Relaxed surfaces of ZnNi5Ir2 (P4/mmm)

Miller indices refer to the conventional cell with roughly a = 5.1 Å, c = 3.6 Å. A slab's termination, or an adsorbate's site, needn't be the most stable one. Unless it was free, the lattice is the bulk crystal's, which may come from another functional.

A (201) slab (10 Ir, 25 Ni and 5 Zn atoms, net moment 26.4 μB), relaxed in r2SCAN:
40
Lattice="5.13 0 0 0 8.882 0 0 0 22.7703" pbc="T T F"
Zn 0 5.961 7.082
Ir 0 1.505 7.238
Ni 2.565 1.464 7.249
Ni 1.302 8.18 7.228
Ni 3.828 8.18 7.228
Ni 1.339 3.66 7.271
Ni 3.791 3.66 7.271
Ir 2.565 5.931 7.263
Zn 0 0.011 9.322
Ir 2.565 0.008 9.29
Ni 1.308 2.235 9.274
Ni 3.822 2.235 9.274
Ni 2.565 4.431 9.288
Ir 0 4.456 9.267
Ni 1.317 6.638 9.329
Ni 3.813 6.638 9.329
Ni 1.33 5.199 11.338
Ni 3.8 5.199 11.338
Ni 1.33 0.714 11.432
Ni 3.8 0.714 11.432
Zn 0 2.956 11.385
Ir 2.565 2.956 11.385
Ir 0 7.397 11.385
Ni 2.565 7.397 11.385
Zn 0 5.902 13.449
Ni 1.317 8.156 13.441
Ni 3.813 8.156 13.441
Ir 0 1.456 13.504
Ni 2.565 1.482 13.482
Ni 1.308 3.678 13.496
Ni 3.822 3.678 13.496
Ir 2.565 5.905 13.481
Ni 1.339 2.252 15.5
Ni 3.791 2.252 15.5
Ir 0 4.407 15.532
Ni 2.565 4.448 15.521
Ni 1.302 6.614 15.543
Ni 3.828 6.614 15.543
Ir 2.565 8.863 15.507
Zn 0 8.834 15.689

A (100) slab (8 Ir, 20 Ni and 4 Zn atoms, net moment 21.4 μB), relaxed in r2SCAN:
32
Lattice="5.13 0 0 0 7.2507 0 0 0 24.58" pbc="T T F"
Zn 0 0 7.17
Ir 2.565 0 7.332
Ni 1.337 1.82 8.541
Ni 3.793 1.82 8.541
Ni 1.337 5.431 8.541
Ni 3.793 5.431 8.541
Ir 0 3.625 9.609
Ni 2.565 3.625 9.684
Ir 0 0 9.76
Ni 2.565 0 9.783
Ni 1.316 1.825 10.99
Ni 3.814 1.825 10.99
Ni 1.316 5.425 10.99
Ni 3.814 5.425 10.99
Zn 0 3.625 12.243
Zn 0 0 12.337
Ir 2.565 0 12.302
Ir 2.565 3.625 12.278
Ni 1.316 1.8 13.59
Ni 3.814 1.8 13.59
Ni 1.316 5.451 13.59
Ni 3.814 5.451 13.59
Ir 0 3.625 14.82
Ni 2.565 3.625 14.797
Ni 2.565 0 14.896
Ir 0 0 14.971
Ni 1.337 1.806 16.039
Ni 3.793 1.806 16.039
Ni 1.337 5.445 16.039
Ni 3.793 5.445 16.039
Ir 2.565 3.625 17.248
Zn 0 3.625 17.41

A (101) slab (8 Ir, 20 Ni and 4 Zn atoms, net moment 21.6 μB), relaxed in r2SCAN with the first 12 atoms held:
32
Lattice="5.13 0 0 0 6.2817 0 0 0 25.3961" pbc="T T F"
Ni 1.328 2.054 10.887
Ni 3.802 2.054 10.887
Zn 0 4.185 11.601
Ir 2.565 4.185 11.601
Ni 1.328 0.034 12.315
Ni 3.802 0.034 12.315
Ir 0 2.09 13.081
Ni 2.565 2.09 13.081
Ni 1.328 4.146 13.848
Ni 3.802 4.146 13.848
Zn 0 6.277 14.562
Ir 2.565 6.277 14.562
Ni 2.565 4.19 7.346
Ir 0 4.273 7.278
Ni 1.355 6.191 7.991
Ni 3.775 6.191 7.991
Zn 0 2.047 8.469
Ir 2.565 2.039 8.599
Ni 1.3 4.181 9.396
Ni 3.83 4.181 9.396
Ir 0 0.044 10.144
Ni 2.565 6.263 10.162
Ni 1.309 2.116 15.262
Ni 3.821 2.116 15.262
Ir 0 4.187 16.031
Ni 2.565 4.213 16.043
Ni 1.314 6.252 16.82
Ni 3.816 6.252 16.82
Ir 2.565 2.061 17.425
Zn 0 1.945 17.615
Ni 1.298 4.078 18.092
Ni 3.832 4.078 18.092

A (110) slab (6 Ir, 15 Ni and 3 Zn atoms, net moment 16 μB), relaxed in r2SCAN with the first 8 atoms held:
24
Lattice="3.6254 0 0 0 7.2549 0 0 0 23.4533" pbc="T T F"
Zn 0 0 10.787
Ni 1.813 1.878 10.787
Ni 0 3.627 10.787
Ni 1.813 5.376 10.787
Ni 1.813 3.627 12.536
Ir 0 1.814 12.601
Ir 0 5.441 12.601
Ni 1.813 0 12.666
Zn 0 3.627 7.085
Ni 0 0 7.299
Ni 1.813 1.775 7.282
Ni 1.813 5.48 7.282
Ir 0 1.831 8.941
Ir 0 5.424 8.941
Ni 1.813 0 8.953
Ni 1.813 3.627 9.019
Ni 1.813 1.772 14.437
Zn 0 3.627 14.405
Ni 1.813 5.483 14.437
Ni 0 0 14.458
Ni 1.813 0 16.116
Ir 0 1.828 16.226
Ni 1.813 3.627 16.192
Ir 0 5.427 16.226
